Relaxed structures: TiAl(101) on Zr-ended CaZrO3(010) (orthorhombic perovskite structure)

The metal film is strained to fit the substrate, and the learned potential PET-MAD placed it. DFT then relaxed the substrate's upper half and the film's two nearest planes, with the rest of the film rigid.

The substrate's slab alone (24 Ca, 72 O and 24 Zr atoms), relaxed in r2SCAN+rVV10:
120
Lattice="5.5648 0 0 0 17.2659 0 0 0 34.551" pbc="T T F"
O 3.323 2.582 5.5
O 5.023 5.46 5.5
O 3.323 8.337 5.5
O 5.023 11.215 5.5
O 3.323 14.093 5.5
O 5.023 16.97 5.5
Ca 2.917 0.357 5.663
Ca 5.43 3.235 5.663
Ca 2.917 6.112 5.663
Ca 5.43 8.99 5.663
Ca 2.917 11.867 5.663
Ca 5.43 14.745 5.663
O 1.04 1.773 7.01
O 1.742 4.651 7.01
O 1.04 7.528 7.01
O 1.742 10.406 7.01
O 1.04 13.284 7.01
O 1.742 16.161 7.01
Zr 0.019 0.017 7.43
Zr 2.763 2.894 7.43
Zr 0.019 5.772 7.43
Zr 2.763 8.65 7.43
Zr 0.019 11.527 7.43
Zr 2.763 14.405 7.43
O 3.821 1.076 7.862
O 4.525 3.954 7.862
O 3.821 6.832 7.862
O 4.525 9.709 7.862
O 3.821 12.587 7.862
O 4.525 15.465 7.862
O 0.599 0.243 9.471
Ca 5.496 2.574 9.476
O 2.183 3.121 9.471
Ca 2.85 5.451 9.476
O 0.599 5.999 9.471
Ca 5.496 8.329 9.476
O 2.183 8.876 9.471
Ca 2.85 11.207 9.476
O 0.599 11.754 9.471
Ca 5.496 14.084 9.476
O 2.183 14.632 9.471
Ca 2.85 16.962 9.476
O 3.879 1.15 11
O 4.468 4.028 11
O 3.879 6.906 11
O 4.468 9.783 11
O 3.879 12.661 11
O 4.468 15.539 11
Zr 2.779 2.876 11.458
Zr 0.003 5.753 11.459
Zr 2.779 8.631 11.458
Zr 0.003 11.509 11.459
Zr 2.779 14.386 11.458
Zr 0.003 17.264 11.459
O 1.095 1.729 11.929
O 1.687 4.607 11.929
O 1.095 7.484 11.929
O 1.687 10.362 11.929
O 1.095 13.24 11.929
O 1.687 16.117 11.929
Ca 2.691 0.302 13.471
O 3.4 2.638 13.466
Ca 0.091 3.179 13.471
O 4.945 5.515 13.464
Ca 2.689 6.055 13.473
O 3.402 8.392 13.464
Ca 0.092 8.935 13.47
O 4.946 11.272 13.465
Ca 2.691 11.812 13.471
O 3.403 14.149 13.465
Ca 0.093 14.689 13.471
O 4.947 17.025 13.466
O 1.135 1.688 14.962
O 1.642 4.563 14.965
O 1.135 7.444 14.96
O 1.646 10.321 14.961
O 1.139 13.199 14.962
O 1.647 16.077 14.963
Zr 5.558 0.015 15.444
Zr 2.788 2.892 15.445
Zr 5.555 5.774 15.442
Zr 2.791 8.648 15.442
Zr 5.558 11.526 15.442
Zr 2.792 14.404 15.443
O 3.901 1.171 15.95
O 4.449 9.804 15.948
O 4.444 4.052 15.954
O 3.896 6.926 15.951
O 3.901 12.683 15.951
O 4.45 15.561 15.956
O 0.639 0.231 17.463
O 2.153 3.079 17.463
O 0.634 5.984 17.454
O 2.152 8.857 17.458
O 0.632 11.732 17.459
O 2.154 14.608 17.458
Ca 5.411 2.632 17.581
Ca 2.939 5.498 17.599
Ca 5.413 8.385 17.588
Ca 2.938 11.263 17.591
Ca 5.412 14.135 17.592
Ca 2.941 17.017 17.592
O 4.006 1.309 19.015
O 4.381 4.183 19.023
O 3.989 7.064 19.017
O 4.363 9.943 19.013
O 3.987 12.819 19.018
O 4.371 15.697 19.024
Zr 2.658 2.862 19.379
Zr 0.138 5.75 19.365
Zr 2.658 8.626 19.365
Zr 0.134 11.498 19.37
Zr 2.654 14.378 19.369
Zr 0.135 17.258 19.37
O 1.733 4.649 19.795
O 1.08 7.516 19.828
O 1.717 10.396 19.824
O 1.075 13.268 19.825
O 1.713 16.142 19.818
O 1.1 1.747 19.882

The substrate's slab alone (24 Ca, 72 O and 24 Zr atoms), relaxed in r2SCAN+rVV10:
120
Lattice="5.5648 0 0 0 17.2659 0 0 0 34.551" pbc="T T F"
O 3.323 2.582 5.5
O 5.023 5.46 5.5
O 3.323 8.337 5.5
O 5.023 11.215 5.5
O 3.323 14.093 5.5
O 5.023 16.97 5.5
Ca 2.917 0.357 5.663
Ca 5.43 3.235 5.663
Ca 2.917 6.112 5.663
Ca 5.43 8.99 5.663
Ca 2.917 11.867 5.663
Ca 5.43 14.745 5.663
O 1.04 1.773 7.01
O 1.742 4.651 7.01
O 1.04 7.528 7.01
O 1.742 10.406 7.01
O 1.04 13.284 7.01
O 1.742 16.161 7.01
Zr 0.019 0.017 7.43
Zr 2.763 2.894 7.43
Zr 0.019 5.772 7.43
Zr 2.763 8.65 7.43
Zr 0.019 11.527 7.43
Zr 2.763 14.405 7.43
O 3.821 1.076 7.862
O 4.525 3.954 7.862
O 3.821 6.832 7.862
O 4.525 9.709 7.862
O 3.821 12.587 7.862
O 4.525 15.465 7.862
O 0.599 0.243 9.471
Ca 5.496 2.574 9.476
O 2.183 3.121 9.471
Ca 2.85 5.451 9.476
O 0.599 5.999 9.471
Ca 5.496 8.329 9.476
O 2.183 8.876 9.471
Ca 2.85 11.207 9.476
O 0.599 11.754 9.471
Ca 5.496 14.084 9.476
O 2.183 14.632 9.471
Ca 2.85 16.962 9.476
O 3.879 1.15 11
O 4.468 4.028 11
O 3.879 6.906 11
O 4.468 9.783 11
O 3.879 12.661 11
O 4.468 15.539 11
Zr 2.779 2.876 11.458
Zr 0.003 5.753 11.459
Zr 2.779 8.631 11.458
Zr 0.003 11.509 11.459
Zr 2.779 14.386 11.458
Zr 0.003 17.264 11.459
O 1.095 1.729 11.929
O 1.687 4.607 11.929
O 1.095 7.484 11.929
O 1.687 10.362 11.929
O 1.095 13.24 11.929
O 1.687 16.117 11.929
Ca 2.706 0.3 13.466
O 3.387 2.635 13.466
Ca 0.076 3.178 13.466
O 4.96 5.513 13.466
Ca 2.706 6.056 13.466
O 3.387 8.391 13.466
Ca 0.076 8.933 13.466
O 4.96 11.268 13.466
Ca 2.706 11.811 13.466
O 3.387 14.146 13.466
Ca 0.076 14.688 13.466
O 4.96 17.024 13.466
O 1.128 1.696 14.967
O 1.654 4.574 14.966
O 1.128 7.452 14.967
O 1.654 10.329 14.966
O 1.128 13.207 14.967
O 1.654 16.084 14.966
Zr 5.562 0.015 15.444
Zr 2.785 2.892 15.444
Zr 5.562 5.77 15.444
Zr 2.785 8.648 15.444
Zr 5.562 11.525 15.444
Zr 2.785 14.403 15.444
O 3.899 1.172 15.947
O 4.448 4.049 15.948
O 3.899 6.927 15.947
O 4.448 9.805 15.948
O 3.899 12.682 15.947
O 4.448 15.56 15.948
O 0.634 0.221 17.46
O 2.148 3.099 17.46
O 0.634 5.977 17.46
O 2.148 8.854 17.46
O 0.634 11.732 17.46
O 2.148 14.61 17.46
Ca 5.408 2.624 17.583
Ca 2.939 5.502 17.583
Ca 5.408 8.379 17.583
Ca 2.939 11.257 17.583
Ca 5.408 14.135 17.583
Ca 2.939 17.012 17.583
O 3.983 1.303 19.013
O 4.364 4.181 19.013
O 3.983 7.059 19.013
O 4.364 9.936 19.013
O 3.983 12.814 19.013
O 4.364 15.692 19.013
Zr 2.654 2.866 19.369
Zr 0.129 5.743 19.369
Zr 2.654 8.621 19.369
Zr 0.129 11.498 19.369
Zr 2.654 14.376 19.369
Zr 0.129 17.254 19.369
O 1.073 1.756 19.832
O 1.71 4.634 19.832
O 1.073 7.511 19.832
O 1.71 10.389 19.832
O 1.073 13.267 19.832
O 1.71 16.145 19.832

The strained film alone (28 Al and 28 Ti atoms), relaxed in r2SCAN+rVV10:
56
Lattice="5.5648 0 0 0 17.2659 0 0 0 34.551" pbc="T T F"
Al 0.371 1.337 22.06
Al 4.346 3.804 22.06
Al 2.756 6.27 22.06
Al 1.166 8.737 22.06
Al 5.141 11.204 22.06
Al 3.551 13.67 22.06
Al 1.961 16.137 22.06
Ti 3.139 1.335 22.193
Ti 1.549 3.801 22.193
Ti 5.524 6.268 22.193
Ti 3.934 8.735 22.193
Ti 2.344 11.201 22.193
Ti 0.754 13.668 22.193
Ti 4.729 16.134 22.193
Al 1.694 2.144 24.411
Ti 4.479 2.144 24.428
Al 0.104 4.611 24.411
Ti 2.889 4.61 24.428
Ti 1.299 7.077 24.428
Al 4.079 7.077 24.411
Al 2.489 9.544 24.411
Ti 5.274 9.543 24.428
Al 0.899 12.011 24.411
Ti 3.684 12.01 24.428
Ti 2.094 14.477 24.428
Al 4.874 14.477 24.411
Ti 0.504 16.943 24.428
Al 3.284 16.944 24.411
Ti 1.873 0.508 26.717
Al 4.655 0.508 26.717
Ti 0.283 2.975 26.717
Al 3.065 2.975 26.717
Al 1.476 5.441 26.717
Ti 4.258 5.441 26.717
Ti 2.668 7.908 26.717
Al 5.45 7.908 26.717
Ti 1.078 10.374 26.717
Al 3.86 10.374 26.717
Al 2.27 12.841 26.717
Ti 5.053 12.841 26.717
Al 0.681 15.307 26.717
Ti 3.463 15.307 26.717
Al 0.377 1.306 29.025
Ti 3.159 1.306 29.025
Ti 1.569 3.773 29.025
Al 4.352 3.773 29.025
Al 2.762 6.239 29.025
Ti 5.544 6.239 29.025
Al 1.172 8.706 29.025
Ti 3.954 8.706 29.025
Ti 2.364 11.172 29.025
Al 5.147 11.172 29.025
Ti 0.774 13.639 29.025
Al 3.557 13.639 29.025
Al 1.967 16.106 29.025
Ti 4.749 16.106 29.025
